Relaxed structures from a DFT study of Mg on Al's site at the intrinsic stacking fault on (111) in Al (Fm-3m)

They can include metastable forms, forms that only their symmetry keeps from distorting, and reference structures, such as a clean host or a free molecule. Many lattices were held, and may come from another functional. Learned potentials proposed many of the starting structures, and made any amorphous part.

A periodic cell with the fault and a point defect at one site (131 Al and 1 Mg atoms), relaxed in r2SCAN:
132
Lattice="8.4618 -4.8854 0 0 9.7708 0 0 0 25.3872" pbc="T T T"
Al 5.641 -3.256 2.276
Al 8.46 -3.256 2.276
Al 4.232 -0.815 2.276
Al 7.051 -0.814 2.276
Al 2.822 1.629 2.276
Al 5.642 1.629 2.276
Al 1.41 4.072 2.276
Al 4.232 4.071 2.276
Al 7.051 4.071 2.276
Al 0 6.513 2.276
Al 2.82 6.513 2.276
Al 1.41 8.955 2.276
Al 5.64 -1.628 4.578
Al 8.46 -1.626 4.576
Al 1.41 0.814 4.576
Al 4.233 0.814 4.576
Al 7.051 0.814 4.579
Al 2.822 3.259 4.576
Al 5.642 3.257 4.578
Al 8.461 3.255 4.576
Al 1.41 5.699 4.578
Al 4.231 5.7 4.579
Al 7.049 5.7 4.576
Al 2.822 8.14 4.576
Al 4.23 -2.442 6.886
Al 7.048 -2.441 6.881
Al 2.824 -0.002 6.882
Al 5.64 0 6.886
Al 1.41 2.447 6.882
Al 4.234 2.445 6.881
Al 7.052 2.443 6.886
Al 0 4.885 6.886
Al 2.82 4.885 6.886
Al 5.642 4.886 6.886
Al 8.458 4.883 6.882
Al 1.41 7.324 6.881
Al 5.636 -3.254 9.184
Al 8.45 -3.25 9.167
Al 4.225 -0.811 9.194
Al 7.046 -0.811 9.184
Al 2.832 1.635 9.167
Al 5.647 1.631 9.184
Al 1.41 4.064 9.194
Al 4.236 4.074 9.184
Al 7.058 4.075 9.194
Al 0 6.508 9.184
Al 2.821 6.508 9.184
Al 1.41 8.943 9.167
Al 5.633 -1.624 11.504
Al 8.436 -1.605 11.506
Mg 1.41 0.814 11.524
Al 4.264 0.825 11.506
Al 7.051 0.814 11.505
Al 8.454 3.222 11.506
Al 2.847 3.281 11.506
Al 5.65 3.262 11.504
Al 1.41 5.69 11.504
Al 4.231 5.7 11.505
Al 7.018 5.71 11.506
Al 2.828 8.108 11.506
Al 5.633 -3.253 13.839
Al 4.225 -0.811 13.832
Al 7.044 -0.809 13.839
Al 5.649 1.633 13.839
Al 1.41 4.065 13.832
Al 4.239 4.076 13.839
Al 7.057 4.074 13.832
Al 0 6.505 13.839
Al 2.821 6.505 13.839
Al 8.441 -3.245 13.865
Al 2.841 1.641 13.865
Al 1.41 8.932 13.865
Al 2.825 -1.631 16.154
Al 5.641 -1.628 16.151
Al 1.41 0.814 16.165
Al 4.236 0.812 16.154
Al 7.051 0.814 16.156
Al 0 3.262 16.154
Al 2.821 3.262 16.154
Al 5.642 3.257 16.151
Al 8.457 3.254 16.154
Al 1.41 5.699 16.151
Al 4.231 5.7 16.156
Al 7.047 5.697 16.154
Al 4.233 -2.444 18.453
Al 7.05 -2.442 18.451
Al 2.825 -0.003 18.453
Al 5.643 -0.002 18.453
Al 1.41 2.448 18.453
Al 4.232 2.444 18.451
Al 7.049 2.442 18.453
Al 0 4.888 18.453
Al 2.82 4.888 18.453
Al 5.639 4.884 18.453
Al 8.457 4.883 18.453
Al 1.41 7.326 18.451
Al 5.642 -3.257 20.757
Al 8.46 -3.256 20.756
Al 4.232 -0.815 20.759
Al 7.052 -0.815 20.757
Al 2.822 1.629 20.756
Al 5.641 1.628 20.757
Al 1.41 4.072 20.759
Al 4.231 4.071 20.757
Al 7.05 4.071 20.759
Al 0 6.514 20.757
Al 2.82 6.514 20.757
Al 1.41 8.955 20.756
Al 7.051 -4.071 23.058
Al 2.821 -1.628 23.058
Al 5.642 -1.629 23.058
Al 1.41 0.814 23.058
Al 4.231 0.814 23.058
Al 7.051 0.814 23.058
Al 0 3.257 23.058
Al 2.82 3.257 23.058
Al 5.641 3.257 23.058
Al 1.41 5.7 23.058
Al 4.231 5.7 23.058
Al 0 8.142 23.058
Al 4.231 -2.442 25.36
Al 7.052 -2.443 25.361
Al 2.822 -0.001 25.36
Al 5.641 0 25.36
Al 1.41 2.444 25.36
Al 4.231 2.443 25.361
Al 7.051 2.443 25.36
Al 0.001 4.885 25.36
Al 2.82 4.885 25.36
Al 5.642 4.885 25.36
Al 8.461 4.885 25.36
Al 1.41 7.328 25.361

A periodic cell with the fault and a point defect at one site (131 Al and 1 Mg atoms), relaxed in r2SCAN:
132
Lattice="8.4618 -4.8854 0 0 9.7708 0 0 0 25.3872" pbc="T T T"
Al 5.641 -3.257 2.273
Al 8.46 -3.257 2.273
Al 4.232 -0.816 2.273
Al 7.051 -0.814 2.273
Al 2.821 1.628 2.272
Al 5.643 1.629 2.273
Al 1.409 4.073 2.273
Al 4.232 4.073 2.273
Al 7.052 4.071 2.273
Al 0 6.514 2.273
Al 2.821 6.514 2.273
Al 1.41 8.955 2.273
Al 7.051 -4.072 4.576
Al 5.642 -1.629 4.576
Al 8.46 -1.627 4.575
Al 1.407 0.812 4.574
Al 4.234 0.812 4.574
Al 7.052 0.814 4.576
Al 2.821 3.261 4.574
Al 5.643 3.258 4.575
Al 1.411 5.7 4.576
Al 4.231 5.7 4.576
Al -0.001 8.142 4.576
Al 2.821 8.14 4.575
Al 7.047 -2.442 6.885
Al 0.001 0 6.889
Al 2.821 -0.016 6.869
Al 5.641 0 6.889
Al 8.459 0.003 6.885
Al 7.056 2.443 6.885
Al 1.397 2.45 6.869
Al 4.244 2.45 6.869
Al 2.821 4.885 6.889
Al 5.644 4.889 6.885
Al 1.409 7.324 6.885
Al 4.232 7.324 6.885
Al 5.641 -3.257 9.194
Al 8.434 -3.258 9.193
Al 4.246 -0.838 9.193
Al 7.053 -0.815 9.193
Mg 2.821 1.628 9.209
Al 5.669 1.627 9.193
Al 1.398 4.096 9.193
Al 4.244 4.096 9.193
Al 7.05 4.07 9.193
Al 0 6.514 9.194
Al 2.821 6.516 9.193
Al 1.395 8.933 9.193
Al 2.821 -1.626 11.512
Al 5.646 -1.633 11.515
Al 1.39 0.803 11.535
Al 4.251 0.803 11.535
Al 7.058 0.812 11.515
Al 0.002 3.256 11.512
Al 2.821 3.28 11.535
Al 5.639 3.256 11.512
Al 8.457 3.253 11.515
Al 1.409 5.706 11.515
Al 4.232 5.706 11.515
Al 7.045 5.697 11.515
Al 5.641 -3.257 13.842
Al 8.459 -3.257 13.841
Al 4.232 -0.817 13.841
Al 7.052 -0.814 13.84
Al 5.644 1.628 13.841
Al 1.409 4.074 13.841
Al 4.232 4.074 13.841
Al 7.051 4.071 13.84
Al 0 6.514 13.842
Al 2.821 6.514 13.84
Al 1.409 8.954 13.841
Al 2.821 1.628 13.85
Al 2.821 -1.629 16.151
Al 5.643 -1.629 16.153
Al 1.407 0.812 16.153
Al 4.234 0.812 16.153
Al 7.053 0.813 16.153
Al -0.001 3.257 16.151
Al 2.821 3.261 16.153
Al 5.642 3.257 16.151
Al 8.46 3.256 16.153
Al 1.411 5.701 16.153
Al 4.231 5.701 16.153
Al 7.05 5.699 16.153
Al 4.23 -2.442 18.448
Al 7.052 -2.442 18.448
Al 2.821 -0.001 18.448
Al 5.642 -0.001 18.449
Al 1.409 2.443 18.448
Al 4.232 2.443 18.448
Al 7.051 2.443 18.448
Al 0 4.885 18.448
Al 2.821 4.886 18.449
Al 5.641 4.885 18.448
Al 8.461 4.885 18.449
Al 1.411 7.328 18.448
Al 5.641 -3.257 20.754
Al 1.41 -0.814 20.754
Al 4.231 -0.814 20.754
Al 7.052 -0.815 20.753
Al 0 1.628 20.754
Al 2.821 1.628 20.755
Al 5.641 1.628 20.754
Al 1.41 4.071 20.754
Al 4.231 4.071 20.754
Al 7.051 4.071 20.753
Al 0 6.514 20.754
Al 2.821 6.515 20.753
Al 7.052 -4.071 23.055
Al 2.821 -1.628 23.055
Al 5.641 -1.628 23.055
Al 1.41 0.814 23.055
Al 4.232 0.814 23.055
Al 7.051 0.814 23.055
Al 0 3.257 23.055
Al 2.821 3.258 23.055
Al 5.641 3.257 23.055
Al 1.411 5.699 23.055
Al 4.231 5.699 23.055
Al 0 8.143 23.055
Al 4.23 -2.443 25.358
Al 7.051 -2.442 25.358
Al 0 0 25.359
Al 2.821 -0.001 25.358
Al 5.641 0 25.359
Al 1.409 2.443 25.358
Al 4.232 2.443 25.358
Al 7.052 2.443 25.358
Al -0.001 4.885 25.358
Al 2.821 4.886 25.359
Al 5.642 4.885 25.358
Al 1.411 7.328 25.358

A periodic cell with the fault and a point defect at one site (131 Al and 1 Mg atoms), relaxed in r2SCAN:
132
Lattice="8.4618 -4.8854 0 0 9.7708 0 0 0 25.3872" pbc="T T T"
Al 5.639 -3.255 2.269
Al 1.414 -0.816 2.269
Al 4.231 -0.814 2.271
Al 7.051 -0.814 2.271
Al 0 1.632 2.269
Al 2.823 1.63 2.269
Al 5.641 1.628 2.271
Al 1.41 4.072 2.271
Al 4.23 4.071 2.271
Al 7.048 4.069 2.269
Al 0 6.511 2.269
Al 2.821 6.514 2.271
Al 7.037 -4.063 4.558
Al 2.821 -1.628 4.58
Al 5.639 -1.625 4.576
Al 1.425 0.823 4.558
Al 4.235 0.814 4.576
Al 7.049 0.81 4.576
Al 0 3.257 4.58
Al 2.823 3.261 4.576
Al 5.641 3.257 4.58
Al 1.412 5.696 4.576
Al 4.226 5.7 4.576
Al 0 8.126 4.558
Al 4.231 -2.443 6.894
Al 7.038 -2.419 6.894
Mg 0 0 6.89
Al 2.848 0 6.894
Al 5.641 0 6.896
Al 4.23 2.442 6.894
Al 7.038 2.419 6.894
Al 1.424 2.467 6.894
Al 0 4.886 6.894
Al 2.821 4.885 6.896
Al 5.614 4.885 6.894
Al 1.424 7.304 6.894
Al 5.643 -3.258 9.199
Al 1.425 -0.822 9.22
Al 4.235 -0.815 9.203
Al 7.05 -0.81 9.203
Al 0 1.645 9.22
Al 2.819 1.627 9.199
Al 5.638 1.625 9.203
Al 1.412 4.075 9.203
Al 4.227 4.07 9.203
Al 7.037 4.063 9.22
Al 0 6.516 9.199
Al 2.823 6.511 9.203
Al 7.049 -4.07 11.519
Al 2.822 -1.629 11.518
Al 5.642 -1.627 11.517
Al 1.412 0.815 11.519
Al 4.231 0.813 11.517
Al 7.05 0.815 11.517
Al 0 3.259 11.518
Al 2.82 3.258 11.517
Al 5.639 3.256 11.518
Al 1.412 5.7 11.517
Al 4.23 5.698 11.517
Al 0 8.14 11.519
Al 5.64 -3.256 13.84
Al 1.413 -0.816 13.84
Al 4.232 -0.814 13.84
Al 7.051 -0.813 13.84
Al 0 1.631 13.84
Al 2.822 1.629 13.84
Al 5.641 1.628 13.84
Al 1.411 4.072 13.84
Al 4.23 4.071 13.84
Al 7.049 4.07 13.84
Al 0 6.513 13.84
Al 2.821 6.513 13.84
Al 7.05 -4.071 16.148
Al 2.821 -1.629 16.15
Al 5.641 -1.629 16.149
Al 1.411 0.815 16.148
Al 4.231 0.815 16.149
Al 7.052 0.814 16.149
Al 0 3.258 16.15
Al 2.821 3.257 16.149
Al 5.641 3.257 16.15
Al 1.41 5.7 16.149
Al 4.231 5.7 16.149
Al 0 8.141 16.148
Al 4.231 -2.443 18.445
Al 7.051 -2.442 18.445
Al 0 0 18.446
Al 2.821 0 18.445
Al 5.641 0 18.445
Al 1.41 2.443 18.445
Al 4.231 2.443 18.445
Al 7.051 2.443 18.445
Al 0 4.886 18.445
Al 2.821 4.885 18.445
Al 5.641 4.885 18.445
Al 1.411 7.328 18.445
Al 5.641 -3.257 20.751
Al 1.411 -0.815 20.75
Al 4.23 -0.814 20.751
Al 7.052 -0.815 20.751
Al 0 1.63 20.75
Al 2.82 1.628 20.751
Al 5.642 1.629 20.751
Al 1.41 4.071 20.751
Al 4.232 4.071 20.751
Al 7.05 4.071 20.75
Al 0 6.514 20.751
Al 2.82 6.514 20.751
Al 7.05 -4.07 23.052
Al 2.821 -1.629 23.053
Al 5.641 -1.629 23.052
Al 1.412 0.815 23.052
Al 4.231 0.815 23.052
Al 7.052 0.814 23.052
Al 0 3.258 23.053
Al 2.821 3.257 23.052
Al 5.641 3.257 23.053
Al 1.41 5.699 23.052
Al 4.231 5.7 23.052
Al 0 8.14 23.052
Al 4.231 -2.443 25.355
Al 7.05 -2.441 25.354
Al 0 0 25.353
Al 2.823 0 25.354
Al 5.641 0 25.354
Al 1.412 2.444 25.354
Al 4.231 2.443 25.355
Al 7.051 2.441 25.354
Al 0 4.885 25.355
Al 2.821 4.885 25.354
Al 5.639 4.886 25.354
Al 1.411 7.326 25.354

A periodic cell with the fault and a point defect at one site (131 Al and 1 Mg atoms), relaxed in r2SCAN:
132
Lattice="8.4618 -4.8854 0 0 9.7708 0 0 0 25.3872" pbc="T T T"
Al 5.641 -3.257 2.281
Al 8.434 -3.257 2.281
Al 4.244 -0.838 2.281
Al 7.052 -0.814 2.281
Mg 2.821 1.628 2.28
Al 5.668 1.629 2.281
Al 1.397 4.095 2.281
Al 4.245 4.095 2.281
Al 7.051 4.071 2.281
Al 0 6.514 2.281
Al 2.821 6.514 2.281
Al 1.397 8.933 2.281
Al 2.821 -1.628 4.59
Al 5.644 -1.632 4.594
Al 1.396 0.806 4.612
Al 4.246 0.806 4.612
Al 7.056 0.814 4.594
Al 0.001 3.257 4.59
Al 2.821 3.274 4.612
Al 5.641 3.257 4.59
Al 8.459 3.253 4.594
Al 1.409 5.704 4.594
Al 4.233 5.704 4.594
Al 7.047 5.699 4.594
Al 4.231 -2.443 6.903
Al 7.051 -2.443 6.903
Al 2.821 -0.004 6.906
Al 5.644 -0.001 6.906
Al 1.407 2.445 6.906
Al 4.234 2.445 6.906
Al 7.052 2.443 6.903
Al 0 4.886 6.903
Al 2.821 4.888 6.906
Al 5.641 4.886 6.903
Al 8.459 4.884 6.906
Al 1.41 7.328 6.903
Al 5.641 -3.257 9.201
Al 8.46 -3.258 9.202
Al 4.232 -0.816 9.202
Al 7.052 -0.815 9.201
Al 2.821 1.628 9.203
Al 5.643 1.628 9.202
Al 1.41 4.073 9.202
Al 4.231 4.073 9.202
Al 7.051 4.071 9.201
Al 0 6.514 9.201
Al 2.821 6.515 9.201
Al 1.409 8.955 9.202
Al 7.051 -4.072 11.511
Al 2.821 -1.629 11.511
Al 5.642 -1.628 11.511
Al 1.408 0.813 11.511
Al 4.233 0.813 11.511
Al 7.052 0.814 11.511
Al 0 3.257 11.511
Al 2.821 3.259 11.511
Al 5.641 3.257 11.511
Al 1.411 5.7 11.511
Al 4.23 5.7 11.511
Al -0.001 8.142 11.511
Al 5.641 -3.257 13.833
Al 1.411 -0.814 13.833
Al 4.231 -0.814 13.833
Al 7.052 -0.814 13.832
Al 0 1.629 13.833
Al 2.821 1.628 13.834
Al 5.641 1.629 13.833
Al 1.41 4.071 13.833
Al 4.231 4.071 13.833
Al 7.051 4.071 13.832
Al 0 6.514 13.833
Al 2.821 6.514 13.832
Al 7.052 -4.071 16.143
Al 2.821 -1.629 16.143
Al 5.641 -1.628 16.143
Al 1.41 0.814 16.142
Al 4.231 0.814 16.142
Al 7.051 0.814 16.143
Al 0 3.257 16.143
Al 2.821 3.258 16.142
Al 5.641 3.257 16.143
Al 1.411 5.699 16.143
Al 4.23 5.699 16.143
Al 0 8.143 16.143
Al 4.231 -2.443 18.439
Al 7.051 -2.442 18.439
Al -0.001 0 18.44
Al 2.821 -0.002 18.439
Al 5.642 0 18.44
Al 1.409 2.444 18.439
Al 4.233 2.444 18.439
Al 7.051 2.443 18.439
Al 0 4.885 18.439
Al 2.821 4.886 18.44
Al 5.642 4.885 18.439
Al 1.411 7.328 18.439
Al 5.641 -3.257 20.745
Al 8.459 -3.257 20.745
Al 4.232 -0.816 20.745
Al 7.051 -0.814 20.746
Al 2.821 1.628 20.743
Al 5.644 1.629 20.745
Al 1.409 4.073 20.745
Al 4.232 4.073 20.745
Al 7.052 4.071 20.746
Al 0 6.514 20.745
Al 2.821 6.514 20.746
Al 1.409 8.954 20.745
Al 7.051 -4.071 23.048
Al 5.641 -1.629 23.048
Al 8.46 -1.627 23.046
Al 1.407 0.812 23.045
Al 4.234 0.812 23.045
Al 7.052 0.814 23.048
Al 2.821 3.261 23.045
Al 5.643 3.258 23.046
Al 1.41 5.7 23.048
Al 4.231 5.7 23.048
Al 0 8.142 23.048
Al 2.821 8.14 23.046
Al 2.821 -0.017 25.335
Al 1.396 2.451 25.335
Al 4.246 2.451 25.335
Al 7.047 -2.442 25.353
Al 0 0 25.357
Al 5.641 0 25.357
Al 8.459 0.004 25.353
Al 7.056 2.444 25.353
Al 2.821 4.885 25.357
Al 5.644 4.889 25.353
Al 1.409 7.324 25.353
Al 4.233 7.324 25.353

A periodic cell with the fault and a point defect at one site (131 Al and 1 Mg atoms), relaxed in r2SCAN:
132
Lattice="8.4618 -4.8854 0 0 9.7708 0 0 0 25.3872" pbc="T T T"
Al 5.642 -3.257 2.286
Al 1.425 -0.823 2.309
Al 4.235 -0.815 2.29
Al 7.05 -0.81 2.29
Al 0 1.646 2.309
Al 2.82 1.628 2.286
Al 5.638 1.625 2.29
Al 1.412 4.076 2.29
Al 4.226 4.07 2.29
Al 7.036 4.063 2.309
Al 0 6.514 2.286
Al 2.824 6.51 2.29
Al 7.048 -4.069 4.597
Al 2.823 -1.63 4.596
Al 5.641 -1.628 4.594
Al 1.414 0.816 4.597
Al 4.231 0.815 4.594
Al 7.052 0.814 4.594
Al 0 3.26 4.596
Al 2.821 3.257 4.594
Al 5.639 3.256 4.596
Al 1.41 5.699 4.594
Al 4.231 5.7 4.594
Al 0 8.139 4.597
Al 4.231 -2.443 6.901
Al 7.051 -2.441 6.903
Al 0 0 6.903
Al 2.823 -0.001 6.903
Al 5.641 0 6.902
Al 1.411 2.445 6.903
Al 4.231 2.443 6.901
Al 7.05 2.441 6.903
Al 0 4.886 6.901
Al 2.821 4.885 6.902
Al 5.639 4.885 6.903
Al 1.412 7.327 6.903
Al 5.641 -3.257 9.198
Al 1.412 -0.815 9.198
Al 4.231 -0.815 9.198
Al 7.052 -0.814 9.198
Al 0 1.63 9.198
Al 2.821 1.629 9.198
Al 5.641 1.629 9.198
Al 1.41 4.071 9.198
Al 4.231 4.071 9.198
Al 7.05 4.07 9.198
Al 0 6.513 9.198
Al 2.821 6.514 9.198
Al 7.051 -4.071 11.508
Al 2.82 -1.628 11.508
Al 5.642 -1.629 11.508
Al 1.411 0.814 11.508
Al 4.23 0.814 11.508
Al 7.051 0.815 11.508
Al 0 3.257 11.508
Al 2.82 3.257 11.508
Al 5.641 3.257 11.508
Al 1.41 5.7 11.508
Al 4.231 5.699 11.508
Al 0 8.142 11.508
Al 5.641 -3.257 13.83
Al 1.411 -0.814 13.83
Al 4.23 -0.814 13.83
Al 7.051 -0.815 13.83
Al 0 1.629 13.83
Al 2.82 1.628 13.83
Al 5.642 1.629 13.83
Al 1.41 4.071 13.83
Al 4.231 4.072 13.83
Al 7.051 4.071 13.83
Al 0 6.514 13.83
Al 2.82 6.514 13.83
Al 7.05 -4.07 16.14
Al 2.821 -1.629 16.14
Al 5.641 -1.629 16.14
Al 1.412 0.815 16.14
Al 4.231 0.815 16.14
Al 7.052 0.814 16.14
Al 0 3.257 16.14
Al 2.821 3.257 16.14
Al 5.641 3.257 16.14
Al 1.41 5.699 16.14
Al 4.231 5.7 16.14
Al 0 8.14 16.14
Al 4.231 -2.443 18.437
Al 7.05 -2.441 18.435
Al 0 0 18.435
Al 2.823 0.001 18.435
Al 5.641 0 18.436
Al 1.412 2.444 18.435
Al 4.231 2.443 18.437
Al 7.051 2.441 18.435
Al 0 4.885 18.437
Al 2.821 4.885 18.436
Al 5.639 4.886 18.435
Al 1.411 7.326 18.435
Al 5.639 -3.256 20.742
Al 1.414 -0.816 20.741
Al 4.231 -0.815 20.744
Al 7.052 -0.814 20.744
Al 0 1.632 20.741
Al 2.823 1.63 20.742
Al 5.641 1.628 20.744
Al 1.41 4.071 20.744
Al 4.231 4.071 20.744
Al 7.048 4.069 20.741
Al 0 6.511 20.742
Al 2.821 6.514 20.744
Al 7.036 -4.063 23.029
Al 5.638 -1.625 23.048
Al 1.425 0.823 23.029
Al 4.235 0.815 23.048
Al 7.05 0.81 23.048
Al 2.824 3.26 23.048
Al 1.412 5.695 23.048
Al 4.226 5.701 23.048
Al 0 8.125 23.029
Al 2.82 -1.628 23.052
Al 0 3.256 23.052
Al 5.642 3.257 23.052
Al 4.231 -2.443 25.363
Al 7.038 -2.419 25.363
Mg 0 0 25.363
Al 2.848 0 25.363
Al 5.641 0 25.363
Al 4.231 2.443 25.363
Al 7.038 2.419 25.363
Al 1.424 2.466 25.363
Al 0 4.885 25.363
Al 2.821 4.885 25.363
Al 5.614 4.885 25.363
Al 1.424 7.305 25.363
